Relaxed surfaces of LiGeB3 (Pa-3)

Miller indices refer to the conventional cell with roughly a = 7.7 Å. A slab's termination, or an adsorbate's site, needn't be the most stable one. Unless it was free, the lattice is the bulk crystal's, which may come from another functional.

A (111) slab (72 B, 24 Ge and 24 Li atoms), relaxed in r2SCAN with the first 40 atoms held:
120
Lattice="10.9146 0 0 5.4573 9.4523 0 0 0 26.6277" pbc="T T F"
Ge 8.186 0.444 11.486
Ge 1.749 2.141 11.486
Ge 6.437 6.867 11.486
Li 5.457 3.151 11.751
B 4.798 0.346 12.332
Li 10.548 3.362 12.35
B 8.216 3.982 12.332
B 3.358 5.124 12.332
Ge 10.915 6.302 12.286
Li 13.643 7.454 12.35
Li 8.552 8.089 12.35
B 9.913 0.148 12.611
B 0.629 0.793 12.611
B 5.83 8.511 12.611
B 6.489 0.166 12.661
B 2.356 3.75 12.661
B 7.527 5.537 12.661
B 9.217 5.287 12.94
B 12.642 5.339 12.94
B 10.884 8.279 12.94
B 5.488 1.174 13.688
B 3.73 4.113 13.688
B 7.154 4.166 13.688
B 10.542 0.941 14.016
B 8.845 3.916 13.967
B 14.016 5.702 13.967
B 15.743 8.659 14.016
B 6.459 9.304 14.016
B 9.883 9.287 13.967
Li 7.819 1.364 14.278
Li 2.729 1.999 14.278
Ge 5.457 3.151 14.342
B 13.014 4.328 14.296
B 8.156 5.47 14.296
Li 5.824 6.09 14.278
B 11.574 9.107 14.296
Li 10.915 6.302 14.877
Ge 9.935 2.585 15.142
Ge 14.623 7.311 15.142
Ge 8.186 9.008 15.142
Ge 0 0 7.434
Li 10.915 6.302 7.399
Ge 5.605 0.047 7.473
Ge 2.695 4.575 7.473
Ge 8.072 4.831 7.473
B 9.96 3.725 8.03
B 13.623 6.763 8.03
B 9.161 8.416 8.03
Li 8.495 1.242 8.114
Li 2.285 1.475 8.114
B 5.614 2.123 8.086
B 4.489 3.529 8.086
B 6.269 3.8 8.086
Li 5.592 6.736 8.114
B 11.757 3.623 8.157
B 8.174 6.911 8.157
B 12.813 8.371 8.157
B 10.803 2.102 8.358
B 14.607 8.304 8.358
B 7.334 8.498 8.358
B 10.8 4.366 9.401
B 12.648 7.17 9.401
B 9.296 7.369 9.401
B 4.732 2.458 9.519
B 6.42 2.869 9.519
B 5.22 4.125 9.519
B 9.818 2.955 9.572
B 14.361 7.026 9.572
B 8.564 8.924 9.572
B 11.519 2.861 9.808
B 7.633 7.498 9.808
B 13.592 8.545 9.808
Ge 10.915 6.302 9.991
Li 0 0 10.163
Li 12.996 4.665 10.294
Li 8.457 5.317 10.294
Li 11.291 8.923 10.294
Ge 3.709 1.084 10.692
Ge 8.122 2.67 10.692
Ge 4.542 5.698 10.692
Ge 11.83 3.754 15.936
Ge 8.25 6.782 15.936
Ge 12.663 8.368 15.936
Li 5.081 0.53 16.333
Li 7.915 4.136 16.333
Li 3.375 4.787 16.333
Li 0 0 16.465
Ge 5.457 3.151 16.636
B 2.78 0.907 16.82
B 8.739 1.954 16.82
B 4.853 6.591 16.82
B 7.808 0.528 17.056
B 2.011 2.427 17.056
B 11.152 5.327 17.109
B 6.554 6.498 17.056
B 9.952 6.583 17.109
B 11.64 6.994 17.109
B 7.076 2.084 17.227
B 3.724 2.283 17.227
B 5.572 5.086 17.227
B 9.038 0.954 18.27
B 1.765 1.148 18.27
B 5.569 7.35 18.27
B 3.559 1.082 18.471
B 8.198 2.542 18.471
Li 10.78 2.716 18.514
B 10.103 5.652 18.542
B 4.614 5.829 18.471
B 11.883 5.923 18.542
B 10.758 7.329 18.542
Li 14.087 7.978 18.514
Li 7.877 8.211 18.514
B 7.211 1.036 18.598
B 2.749 2.689 18.598
B 6.412 5.727 18.598
Ge 0 0 19.194
Li 5.457 3.151 19.229
Ge 8.3 4.622 19.155
Ge 13.676 4.877 19.155
Ge 10.767 9.406 19.155

A (100) slab (48 B, 16 Ge and 16 Li atoms), relaxed in r2SCAN with the first 36 atoms held:
80
Lattice="7.7178 0 0 0 7.7178 0 0 0 28.9994" pbc="T T F"
Ge 3.166 0.693 11.37
Ge 0.693 4.552 11.37
B 1.174 0.285 11.821
B 3.617 2.685 11.778
B 2.685 4.144 11.821
B 0.242 6.544 11.778
B 7.476 1.174 12.348
B 5.033 3.574 12.305
B 4.101 5.033 12.348
B 6.544 7.433 12.305
Ge 7.025 3.166 12.756
Ge 4.552 7.025 12.756
B 3.574 3.617 13.237
B 0.285 7.476 13.237
Li 1.67 1.67 13.733
Li 2.189 5.529 13.733
Li 5.529 1.67 14.252
Li 6.048 5.529 14.252
B 7.433 3.617 14.748
B 4.144 7.476 14.748
Ge 3.166 3.166 15.229
Ge 0.693 7.025 15.229
B 3.617 1.174 15.637
B 0.242 5.033 15.637
B 1.174 3.574 15.68
B 2.685 7.433 15.68
B 5.033 0.285 16.164
B 7.476 2.685 16.207
B 6.544 4.144 16.164
B 4.101 6.544 16.207
Ge 7.025 0.693 16.615
Ge 4.552 4.552 16.615
B 3.574 0.242 17.096
B 0.285 4.101 17.096
Li 1.67 2.189 17.592
Li 2.189 6.048 17.592
B 7.455 3.777 7.309
B 4.122 7.636 7.309
Ge 3.143 3.236 7.525
Ge 0.716 7.095 7.525
B 3.63 1.333 7.956
B 1.216 3.641 7.968
B 0.228 5.192 7.956
B 2.643 7.5 7.968
B 5.092 0.389 8.528
B 6.484 4.248 8.528
B 7.458 2.728 8.567
B 4.119 6.587 8.567
Ge 7.052 0.769 8.906
Ge 4.524 4.628 8.906
B 3.573 0.307 9.355
B 0.286 4.166 9.355
Li 1.835 2.325 9.834
Li 2.024 6.184 9.834
Li 5.34 2.239 10.175
Li 6.237 6.098 10.175
B 7.452 0.246 10.891
B 4.125 4.105 10.891
Li 6.127 2.7 18.248
Li 5.45 6.559 18.248
B 7.429 0.273 18.641
B 4.148 4.132 18.641
Ge 3.22 0.702 19.095
Ge 0.639 4.561 19.095
B 1.2 0.337 19.522
B 3.634 2.712 19.473
B 2.659 4.196 19.522
B 0.225 6.571 19.473
B 7.486 1.248 20.098
B 5.049 3.648 20.079
B 4.091 5.106 20.098
B 6.528 7.507 20.079
Ge 7.039 3.22 20.714
Ge 4.538 7.078 20.714
B 3.541 3.685 20.908
B 0.317 7.544 20.908
Li 1.717 2.174 21.108
Li 2.142 6.033 21.108
Li 4.881 1.786 21.486
Li 6.696 5.644 21.486

A (211) slab (96 B, 32 Ge and 32 Li atoms), relaxed in r2SCAN with the first 87 atoms held:
160
Lattice="10.9146 0 0 0 13.3676 0 0 0 29.179" pbc="T T F"
Li 2.729 2.893 11.333
Ge 2.729 5.484 11.333
Ge 2.729 7.884 11.333
Li 2.729 10.475 11.333
Li 8.552 3.492 11.545
B 3.73 12.665 11.481
B 7.154 12.714 11.499
B 8.845 12.386 11.679
Ge 5.457 11.54 11.777
B 5.83 3.803 11.932
Ge 7.206 7.084 11.898
B 10.255 5.109 12.098
B 2.1 12.665 12.126
B 10.884 3.474 12.165
B 3.101 0.703 12.274
B 1.032 4.83 12.348
B 4.456 4.83 12.295
Ge 9.935 10.74 12.343
B 8.156 0.374 12.507
B 6.086 5.438 12.51
Li 0 7.947 12.485
Li 5.824 0.964 12.697
Li 5.091 7.947 13.12
Li 0 0.964 13.332
B 4.828 3.474 13.306
B 2.759 8.538 13.31
B 6.459 4.082 13.521
B 9.883 4.082 13.469
B 7.814 8.209 13.542
Ge 0.98 11.54 13.474
B 0.659 3.803 13.719
B 0.03 5.438 13.652
B 8.815 9.614 13.691
Ge 3.708 1.828 13.918
B 5.085 5.109 13.884
Ge 5.457 10.74 14.039
B 2.069 9.894 14.138
Li 2.362 5.42 14.272
B 3.76 9.565 14.318
B 7.185 9.614 14.336
Ge 8.186 1.028 14.484
Ge 8.186 3.428 14.484
Li 8.186 6.019 14.484
Li 8.186 11.805 14.484
B 9.187 8.209 14.632
B 1.697 8.259 14.649
Li 3.095 12.403 14.695
B 3.388 7.93 14.829
Ge 0 7.084 14.928
Ge 1.749 2.628 15.049
B 0.372 12.714 15.083
B 4.798 0.653 15.249
B 7.557 8.209 15.277
B 5.427 12.386 15.315
B 9.913 0.374 15.446
B 8.558 9.614 15.425
B 6.489 0.374 15.498
Ge 4.478 6.284 15.493
Li 5.457 3.492 15.636
B 0.629 0.982 15.661
B 2.698 9.286 15.657
Li 0.367 9.876 15.847
Li 10.548 3.492 16.271
B 8.216 4.082 16.461
Li 5.457 9.876 16.482
B 10.286 12.386 16.457
Ge 6.437 7.084 16.625
B 4.426 12.994 16.62
B 2.356 3.753 16.693
B 1.001 12.994 16.672
B 5.488 0.982 16.803
B 3.358 5.158 16.841
B 6.117 12.714 16.87
B 10.542 0.653 17.035
Ge 9.166 10.74 17.069
Ge 0 6.284 17.19
B 7.527 5.438 17.289
Li 7.819 0.964 17.423
B 9.217 5.109 17.469
B 1.727 5.158 17.486
Li 2.729 1.563 17.634
Li 2.729 7.349 17.634
Ge 2.729 9.94 17.634
Ge 2.729 12.339 17.634
B 3.73 3.753 17.783
B 7.154 3.803 17.8
Li 8.552 7.947 17.846
Li 0.601 10.183 7.239
Li 2.583 8.497 8.523
B 0.347 8.56 8.709
Ge 2.545 11.259 8.742
B 5.379 8.798 9.026
Ge 8.338 10.915 9.085
B 10.066 9.727 9.19
B 4.217 9.972 9.324
B 6.651 9.728 9.387
B 0.905 10.068 9.509
B 10.31 8.103 10.043
B 2.619 12.759 10.229
B 8.22 12.771 10.151
B 1.038 8.587 10.349
Li 0.213 12.306 10.319
Ge 5.72 2.18 10.427
Li 5.06 6.009 10.381
B 4.428 8.555 10.44
B 6.085 8.355 10.572
B 5.4 9.928 10.592
B 3.654 0.809 10.69
B 7.41 0.878 10.818
Ge 9.298 6.47 10.833
B 10.719 9.708 10.783
Ge 0.02 1.798 10.912
B 1.837 0.725 11.007
B 9.164 0.657 11.026
Li 7.42 9.892 11.826
Ge 5.444 2.627 18.134
B 8.837 3.553 18.102
Ge 7.179 11.453 18.137
B 5.719 8.181 18.183
B 0.051 7.885 18.333
B 2.099 3.753 18.425
B 10.279 9.448 18.453
B 3.006 5.206 18.613
Li 5.377 5.522 18.613
B 1.055 9.256 18.61
B 4.498 9.319 18.613
Ge 9.941 1.832 18.708
Li 0.234 11.837 18.715
B 8.146 5.083 18.812
B 6.191 9.742 18.769
Li 5.19 13.17 19.033
B 4.666 7.934 19.594
B 2.816 12.947 19.645
B 6.481 8.224 19.715
Ge 1.045 2.646 19.815
B 0.968 7.997 19.781
B 10.047 8.124 19.756
B 7.845 12.5 19.771
B 8.688 0.618 19.943
Li 7.681 2.998 20.08
B 0.112 9.554 20.086
B 5.327 9.458 20.216
Li 8.532 9.999 20.198
Ge 3.007 6.597 20.284
Ge 8.219 6.912 20.283
B 7.058 0.626 20.43
B 2.042 0.971 20.386
Li 2.758 9.342 20.398
Ge 5.425 1.962 20.543
B 3.784 0.73 20.606
B 9.247 12.345 20.785
B 1.702 12.483 20.904
B 3.594 12.328 21.071
B 6.881 12.412 21.245
Li 10.774 0.751 21.267
Ge 0.048 11.262 21.294
Ge 5.22 11.171 21.37
B 8.188 0.001 21.494
Li 5.438 7.11 21.526
B 2.692 0.182 21.678

A (211) slab (96 B, 32 Ge and 32 Li atoms), relaxed in r2SCAN with the first 87 atoms held:
160
Lattice="10.9146 0 0 0 13.3676 0 0 0 29.179" pbc="T T F"
Li 2.729 2.893 11.333
Ge 2.729 5.484 11.333
Ge 2.729 7.884 11.333
Li 2.729 10.475 11.333
Li 8.552 3.492 11.545
B 3.73 12.665 11.481
B 7.154 12.714 11.499
B 8.845 12.386 11.679
Ge 5.457 11.54 11.777
B 5.83 3.803 11.932
Ge 7.206 7.084 11.898
B 10.255 5.109 12.098
B 2.1 12.665 12.126
B 10.884 3.474 12.165
B 3.101 0.703 12.274
B 1.032 4.83 12.348
B 4.456 4.83 12.295
Ge 9.935 10.74 12.343
B 8.156 0.374 12.507
B 6.086 5.438 12.51
Li 0 7.947 12.485
Li 5.824 0.964 12.697
Li 5.091 7.947 13.12
Li 0 0.964 13.332
B 4.828 3.474 13.306
B 2.759 8.538 13.31
B 6.459 4.082 13.521
B 9.883 4.082 13.469
B 7.814 8.209 13.542
Ge 0.98 11.54 13.474
B 0.659 3.803 13.719
B 0.03 5.438 13.652
B 8.815 9.614 13.691
Ge 3.708 1.828 13.918
B 5.085 5.109 13.884
Ge 5.457 10.74 14.039
B 2.069 9.894 14.138
Li 2.362 5.42 14.272
B 3.76 9.565 14.318
B 7.185 9.614 14.336
Ge 8.186 1.028 14.484
Ge 8.186 3.428 14.484
Li 8.186 6.019 14.484
Li 8.186 11.805 14.484
B 9.187 8.209 14.632
B 1.697 8.259 14.649
Li 3.095 12.403 14.695
B 3.388 7.93 14.829
Ge 0 7.084 14.928
Ge 1.749 2.628 15.049
B 0.372 12.714 15.083
B 4.798 0.653 15.249
B 7.557 8.209 15.277
B 5.427 12.386 15.315
B 9.913 0.374 15.446
B 8.558 9.614 15.425
B 6.489 0.374 15.498
Ge 4.478 6.284 15.493
Li 5.457 3.492 15.636
B 0.629 0.982 15.661
B 2.698 9.286 15.657
Li 0.367 9.876 15.847
Li 10.548 3.492 16.271
B 8.216 4.082 16.461
Li 5.457 9.876 16.482
B 10.286 12.386 16.457
Ge 6.437 7.084 16.625
B 4.426 12.994 16.62
B 2.356 3.753 16.693
B 1.001 12.994 16.672
B 5.488 0.982 16.803
B 3.358 5.158 16.841
B 6.117 12.714 16.87
B 10.542 0.653 17.035
Ge 9.166 10.74 17.069
Ge 0 6.284 17.19
B 7.527 5.438 17.289
Li 7.819 0.964 17.423
B 9.217 5.109 17.469
B 1.727 5.158 17.486
Li 2.729 1.563 17.634
Li 2.729 7.349 17.634
Ge 2.729 9.94 17.634
Ge 2.729 12.339 17.634
B 3.73 3.753 17.783
B 7.154 3.803 17.8
Li 8.552 7.947 17.846
Li 0.6 10.2 7.248
Li 2.583 8.505 8.536
B 0.341 8.564 8.717
Ge 2.547 11.262 8.738
B 5.379 8.8 9.026
Ge 8.336 10.918 9.092
B 10.063 9.729 9.193
B 4.219 9.975 9.323
B 6.65 9.73 9.388
B 0.908 10.068 9.511
B 10.306 8.101 10.048
B 2.617 12.758 10.231
B 8.22 12.774 10.151
Li 0.214 12.306 10.321
Ge 5.72 2.183 10.417
Li 5.075 6.003 10.38
B 1.036 8.585 10.353
B 4.426 8.558 10.438
B 6.083 8.356 10.573
B 5.4 9.929 10.593
B 3.652 0.81 10.69
B 7.408 0.879 10.822
Ge 9.288 6.453 10.811
B 10.722 9.706 10.784
Ge 0.017 1.8 10.909
B 1.835 0.724 11.009
B 9.162 0.656 11.027
Li 7.419 9.888 11.828
Ge 5.444 2.626 18.133
B 8.834 3.555 18.104
Ge 7.179 11.454 18.134
B 5.714 8.184 18.18
B 0.055 7.884 18.336
B 2.098 3.755 18.426
B 10.282 9.447 18.457
B 3.01 5.204 18.612
Li 5.414 5.515 18.62
B 1.056 9.257 18.603
B 4.492 9.318 18.619
Ge 9.933 1.832 18.708
Li 0.224 11.847 18.714
B 8.146 5.092 18.813
B 6.188 9.743 18.762
Li 5.192 13.171 19.033
B 4.688 7.94 19.621
B 2.815 12.948 19.648
B 6.505 8.239 19.693
Ge 1.046 2.636 19.801
B 0.962 8.009 19.788
B 10.048 8.125 19.757
B 7.844 12.495 19.773
B 8.686 0.616 19.941
Li 7.678 3.027 20.091
B 0.117 9.554 20.087
Ge 3.004 6.626 20.244
B 5.335 9.466 20.215
Li 8.516 9.964 20.202
Ge 8.222 6.91 20.342
B 7.061 0.629 20.432
B 2.041 0.97 20.391
Li 2.748 9.406 20.396
Ge 5.425 1.966 20.542
B 3.786 0.728 20.61
B 9.25 12.343 20.778
B 1.702 12.485 20.91
B 3.591 12.328 21.077
B 6.87 12.422 21.245
Li 10.768 0.739 21.269
Ge 0.047 11.262 21.294
Ge 5.221 11.175 21.371
Li 5.678 7.132 21.521
B 8.189 13.363 21.491
B 2.693 0.185 21.683
